Relaxed structures from a DFT study of CH3CHCH2 adsorbed on Si-terminated C49-TiSi2(021) (axes a < c < b)

They can include metastable forms and reference structures, such as a clean host or a free molecule. Learned potentials proposed many of the starting structures, and made any amorphous part.

A slab (C3H6Si60Ti30), relaxed in rev-vdW-DF2 with the first 50 atoms held:
99
Lattice="11.7086 0 0 -1.6479 11.592 0 0 0 25" pbc="T T F"
Si 1.822 2.099 6
Si 10.859 4.418 6
Si 8.188 6.736 6
Si 5.517 9.055 6
Si 2.845 11.373 6
Si 8.806 2.053 6.371
Si 6.135 4.371 6.371
Si 3.464 6.689 6.371
Si 0.793 9.008 6.371
Si 9.83 11.326 6.371
Ti 7.108 0.096 7.026
Ti 4.437 2.414 7.026
Ti 1.766 4.732 7.026
Ti -0.906 7.051 7.026
Ti 8.132 9.369 7.026
Ti 11.299 2.226 7.299
Ti 8.627 4.544 7.299
Ti 5.956 6.863 7.299
Ti 3.285 9.181 7.299
Ti 0.614 11.499 7.299
Si 9.6 0.269 7.954
Si 6.929 2.587 7.954
Si 4.258 4.906 7.954
Si 1.586 7.224 7.954
Si -1.085 9.543 7.954
Si 4.876 0.222 8.325
Si 2.205 2.541 8.325
Si -0.466 4.859 8.325
Si 8.571 7.177 8.325
Si 5.9 9.496 8.325
Si 0.732 0.844 9.162
Si 9.77 3.162 9.162
Si 7.098 5.481 9.162
Si 4.427 7.799 9.162
Si 1.756 10.117 9.162
Si 7.717 0.797 9.533
Si 5.045 3.115 9.533
Si 2.374 5.434 9.533
Si -0.297 7.752 9.533
Si 8.74 10.07 9.533
Ti 3.347 1.158 10.188
Ti 0.676 3.477 10.188
Ti 9.713 5.795 10.188
Ti 7.042 8.114 10.188
Ti 4.371 10.432 10.188
Ti 10.209 0.97 10.46
Ti 7.538 3.289 10.46
Ti 4.866 5.607 10.46
Ti 2.195 7.926 10.46
Ti -0.476 10.244 10.46
Si 5.844 1.335 11.135
Si 3.167 3.661 11.143
Si 0.524 5.971 11.125
Si 9.527 8.309 11.131
Si 6.876 10.598 11.149
Si 1.144 1.322 11.511
Si 10.163 3.59 11.472
Si 7.472 5.941 11.479
Si 4.845 8.267 11.517
Si 2.183 10.606 11.511
Si 8.701 1.911 12.322
Si 6.011 4.252 12.319
Si 3.363 6.58 12.325
Si 0.716 8.916 12.31
Si 9.737 11.218 12.313
Si 10.304 6.476 12.727
Si 3.926 1.829 12.814
Si 4.957 11.095 12.815
Si 1.248 4.157 12.895
Si 7.647 8.767 12.921
Ti 8.535 4.443 13.215
Ti 11.248 2.167 13.344
Ti 3.246 9.132 13.334
Ti 0.577 11.456 13.328
Ti 5.918 6.801 13.364
Ti 10.195 9.029 13.547
Ti 6.462 2.049 13.613
Ti 3.78 4.371 13.622
Ti 1.108 6.722 13.579
Ti 7.494 11.314 13.622
Si 10.953 4.697 14.253
Si 8.559 6.875 14.325
Si 4.802 0.132 14.361
Si 2.131 2.425 14.377
Si 5.805 9.404 14.383
Si 8.897 2.175 14.636
Si 6.238 4.475 14.632
Si 3.541 6.792 14.637
Si 0.883 9.137 14.624
Si 9.925 11.425 14.627
C 10.85 5.768 15.874
H -0.073 6.555 15.893
C 9.455 6.437 16.047
H 8.773 5.658 16.434
H -0.641 5.121 16.743
H 10.165 8.404 16.683
C 9.496 7.602 17.039
H 8.498 8.041 17.188
H 9.873 7.266 18.02

A slab (C3H6Si60Ti30), relaxed in rev-vdW-DF2 with the first 50 atoms held:
99
Lattice="11.7086 0 0 -1.6479 11.592 0 0 0 25" pbc="T T F"
Si 1.822 2.099 6
Si 10.859 4.418 6
Si 8.188 6.736 6
Si 5.517 9.055 6
Si 2.845 11.373 6
Si 8.806 2.053 6.371
Si 6.135 4.371 6.371
Si 3.464 6.689 6.371
Si 0.793 9.008 6.371
Si 9.83 11.326 6.371
Ti 7.108 0.096 7.026
Ti 4.437 2.414 7.026
Ti 1.766 4.732 7.026
Ti -0.906 7.051 7.026
Ti 8.132 9.369 7.026
Ti 11.299 2.226 7.299
Ti 8.627 4.544 7.299
Ti 5.956 6.863 7.299
Ti 3.285 9.181 7.299
Ti 0.614 11.499 7.299
Si 9.6 0.269 7.954
Si 6.929 2.587 7.954
Si 4.258 4.906 7.954
Si 1.586 7.224 7.954
Si -1.085 9.543 7.954
Si 4.876 0.222 8.325
Si 2.205 2.541 8.325
Si -0.466 4.859 8.325
Si 8.571 7.177 8.325
Si 5.9 9.496 8.325
Si 0.732 0.844 9.162
Si 9.77 3.162 9.162
Si 7.098 5.481 9.162
Si 4.427 7.799 9.162
Si 1.756 10.117 9.162
Si 7.717 0.797 9.533
Si 5.045 3.115 9.533
Si 2.374 5.434 9.533
Si -0.297 7.752 9.533
Si 8.74 10.07 9.533
Ti 3.347 1.158 10.188
Ti 0.676 3.477 10.188
Ti 9.713 5.795 10.188
Ti 7.042 8.114 10.188
Ti 4.371 10.432 10.188
Ti 10.209 0.97 10.46
Ti 7.538 3.289 10.46
Ti 4.866 5.607 10.46
Ti 2.195 7.926 10.46
Ti -0.476 10.244 10.46
Si 5.842 1.336 11.135
Si 3.159 3.662 11.149
Si 0.523 5.965 11.124
Si 9.531 8.316 11.122
Si 6.872 10.607 11.143
Si 1.135 1.32 11.518
Si 10.171 3.593 11.478
Si 7.465 5.93 11.473
Si 4.841 8.273 11.51
Si 2.179 10.609 11.511
Si 8.704 1.911 12.321
Si 6.008 4.246 12.322
Si 3.369 6.58 12.314
Si 0.712 8.919 12.314
Si 9.735 11.205 12.327
Si 10.308 6.48 12.704
Si 3.919 1.831 12.815
Si 4.953 11.098 12.815
Si 1.232 4.167 12.925
Si 7.633 8.772 12.891
Ti 8.539 4.437 13.216
Ti 5.901 6.804 13.346
Ti 3.246 9.137 13.327
Ti 0.568 11.45 13.336
Ti 11.242 2.174 13.368
Ti 1.135 6.726 13.543
Ti 6.459 2.048 13.613
Ti 3.778 4.373 13.623
Ti 10.192 8.986 13.587
Ti 7.49 11.311 13.623
Si 8.456 6.855 14.235
Si 10.926 4.806 14.311
Si 4.795 0.133 14.361
Si 2.127 2.43 14.384
Si 5.795 9.405 14.378
Si 8.888 2.166 14.636
Si 6.242 4.474 14.637
Si 3.544 6.797 14.628
Si 0.914 9.114 14.63
Si 9.92 11.41 14.64
H 10.216 7.925 15.732
C 9.566 7.016 15.837
C 10.531 5.798 15.973
H -0.253 6.107 16.491
H 10.047 5.042 16.616
H 8.106 8.139 17.017
C 8.719 7.227 17.099
H 8.037 6.377 17.259
H 9.361 7.322 17.989

A slab (C3H6Si60Ti30), relaxed in rev-vdW-DF2 with the first 50 atoms held:
99
Lattice="11.7086 0 0 -1.6479 11.592 0 0 0 25" pbc="T T F"
Si 1.822 2.099 6
Si 10.859 4.418 6
Si 8.188 6.736 6
Si 5.517 9.055 6
Si 2.845 11.373 6
Si 8.806 2.053 6.371
Si 6.135 4.371 6.371
Si 3.464 6.689 6.371
Si 0.793 9.008 6.371
Si 9.83 11.326 6.371
Ti 7.108 0.096 7.026
Ti 4.437 2.414 7.026
Ti 1.766 4.732 7.026
Ti -0.906 7.051 7.026
Ti 8.132 9.369 7.026
Ti 11.299 2.226 7.299
Ti 8.627 4.544 7.299
Ti 5.956 6.863 7.299
Ti 3.285 9.181 7.299
Ti 0.614 11.499 7.299
Si 9.6 0.269 7.954
Si 6.929 2.587 7.954
Si 4.258 4.906 7.954
Si 1.586 7.224 7.954
Si -1.085 9.543 7.954
Si 4.876 0.222 8.325
Si 2.205 2.541 8.325
Si -0.466 4.859 8.325
Si 8.571 7.177 8.325
Si 5.9 9.496 8.325
Si 0.732 0.844 9.162
Si 9.77 3.162 9.162
Si 7.098 5.481 9.162
Si 4.427 7.799 9.162
Si 1.756 10.117 9.162
Si 7.717 0.797 9.533
Si 5.045 3.115 9.533
Si 2.374 5.434 9.533
Si -0.297 7.752 9.533
Si 8.74 10.07 9.533
Ti 3.347 1.158 10.188
Ti 0.676 3.477 10.188
Ti 9.713 5.795 10.188
Ti 7.042 8.114 10.188
Ti 4.371 10.432 10.188
Ti 10.209 0.97 10.46
Ti 7.538 3.289 10.46
Ti 4.866 5.607 10.46
Ti 2.195 7.926 10.46
Ti -0.476 10.244 10.46
Si 5.83 1.343 11.149
Si 3.195 3.646 11.124
Si 0.494 5.998 11.122
Si 9.544 8.288 11.143
Si 6.865 10.61 11.135
Si 1.133 1.274 11.478
Si 10.137 3.611 11.473
Si 7.513 5.954 11.51
Si 4.85 8.291 11.511
Si 2.158 10.593 11.518
Si 8.679 1.927 12.322
Si 6.04 4.262 12.314
Si 3.383 6.601 12.314
Si 0.697 8.886 12.328
Si 9.727 11.185 12.321
Si 1.271 4.161 12.704
Si 7.624 8.78 12.815
Si 4.942 11.104 12.815
Si 3.904 1.849 12.925
Si 10.304 6.453 12.891
Ti 11.21 2.119 13.217
Ti 8.572 4.486 13.346
Ti 5.917 6.818 13.327
Ti 3.239 9.132 13.336
Ti 0.557 11.447 13.368
Ti 3.806 4.408 13.543
Ti 6.449 2.055 13.623
Ti 1.155 6.667 13.587
Ti 10.161 8.992 13.623
Ti 7.482 11.321 13.613
Si -0.581 4.537 14.234
Si 1.888 2.487 14.311
Si 4.798 0.111 14.384
Si 8.467 7.087 14.378
Si 5.818 9.406 14.361
Si 8.913 2.156 14.637
Si 6.216 4.478 14.628
Si 3.586 6.795 14.63
Si 0.882 9.091 14.64
Si 9.911 11.44 14.636
H 1.177 5.607 15.732
C 0.529 4.698 15.838
C 1.495 3.481 15.973
H 2.421 3.792 16.489
H 1.013 2.725 16.617
H 10.775 5.816 17.017
C -0.32 4.906 17.099
H 10.709 4.054 17.257
H 0.322 5.001 17.99

A slab (C3H6Si60Ti30), relaxed in rev-vdW-DF2 with the first 50 atoms held:
99
Lattice="11.7086 0 0 -1.6479 11.592 0 0 0 25" pbc="T T F"
Si 1.822 2.099 6
Si 10.859 4.418 6
Si 8.188 6.736 6
Si 5.517 9.055 6
Si 2.845 11.373 6
Si 8.806 2.053 6.371
Si 6.135 4.371 6.371
Si 3.464 6.689 6.371
Si 0.793 9.008 6.371
Si 9.83 11.326 6.371
Ti 7.108 0.096 7.026
Ti 4.437 2.414 7.026
Ti 1.766 4.732 7.026
Ti -0.906 7.051 7.026
Ti 8.132 9.369 7.026
Ti 11.299 2.226 7.299
Ti 8.627 4.544 7.299
Ti 5.956 6.863 7.299
Ti 3.285 9.181 7.299
Ti 0.614 11.499 7.299
Si 9.6 0.269 7.954
Si 6.929 2.587 7.954
Si 4.258 4.906 7.954
Si 1.586 7.224 7.954
Si -1.085 9.543 7.954
Si 4.876 0.222 8.325
Si 2.205 2.541 8.325
Si -0.466 4.859 8.325
Si 8.571 7.177 8.325
Si 5.9 9.496 8.325
Si 0.732 0.844 9.162
Si 9.77 3.162 9.162
Si 7.098 5.481 9.162
Si 4.427 7.799 9.162
Si 1.756 10.117 9.162
Si 7.717 0.797 9.533
Si 5.045 3.115 9.533
Si 2.374 5.434 9.533
Si -0.297 7.752 9.533
Si 8.74 10.07 9.533
Ti 3.347 1.158 10.188
Ti 0.676 3.477 10.188
Ti 9.713 5.795 10.188
Ti 7.042 8.114 10.188
Ti 4.371 10.432 10.188
Ti 10.209 0.97 10.46
Ti 7.538 3.289 10.46
Ti 4.866 5.607 10.46
Ti 2.195 7.926 10.46
Ti -0.476 10.244 10.46
Si 5.83 1.343 11.149
Si 3.195 3.646 11.124
Si 0.494 5.998 11.122
Si 9.544 8.288 11.143
Si 6.865 10.61 11.135
Si 1.134 1.274 11.479
Si 10.136 3.611 11.473
Si 7.513 5.954 11.51
Si 4.85 8.291 11.511
Si 2.158 10.593 11.518
Si 8.679 1.927 12.322
Si 6.04 4.262 12.314
Si 3.383 6.601 12.314
Si 0.697 8.886 12.328
Si 9.727 11.185 12.321
Si 1.271 4.161 12.702
Si 7.624 8.78 12.814
Si 4.942 11.104 12.814
Si 3.903 1.849 12.926
Si 10.304 6.454 12.89
Ti 11.21 2.119 13.217
Ti 8.572 4.486 13.345
Ti 5.917 6.818 13.327
Ti 3.239 9.132 13.336
Ti 0.557 11.447 13.369
Ti 3.806 4.408 13.543
Ti 6.449 2.055 13.623
Ti 1.155 6.666 13.588
Ti 10.161 8.992 13.624
Ti 7.482 11.322 13.613
Si -0.582 4.538 14.233
Si 1.887 2.489 14.312
Si 4.798 0.111 14.385
Si 8.467 7.087 14.378
Si 5.818 9.406 14.361
Si 8.912 2.156 14.637
Si 6.216 4.478 14.628
Si 3.587 6.796 14.63
Si 0.882 9.091 14.64
Si 9.911 11.44 14.636
H 1.185 5.615 15.718
C 0.532 4.708 15.83
C 1.496 3.489 15.97
H 2.422 3.799 16.486
H 1.012 2.736 16.617
H 10.79 5.843 17.008
C -0.309 4.93 17.093
H 10.716 4.083 17.262
H 0.337 5.029 17.981
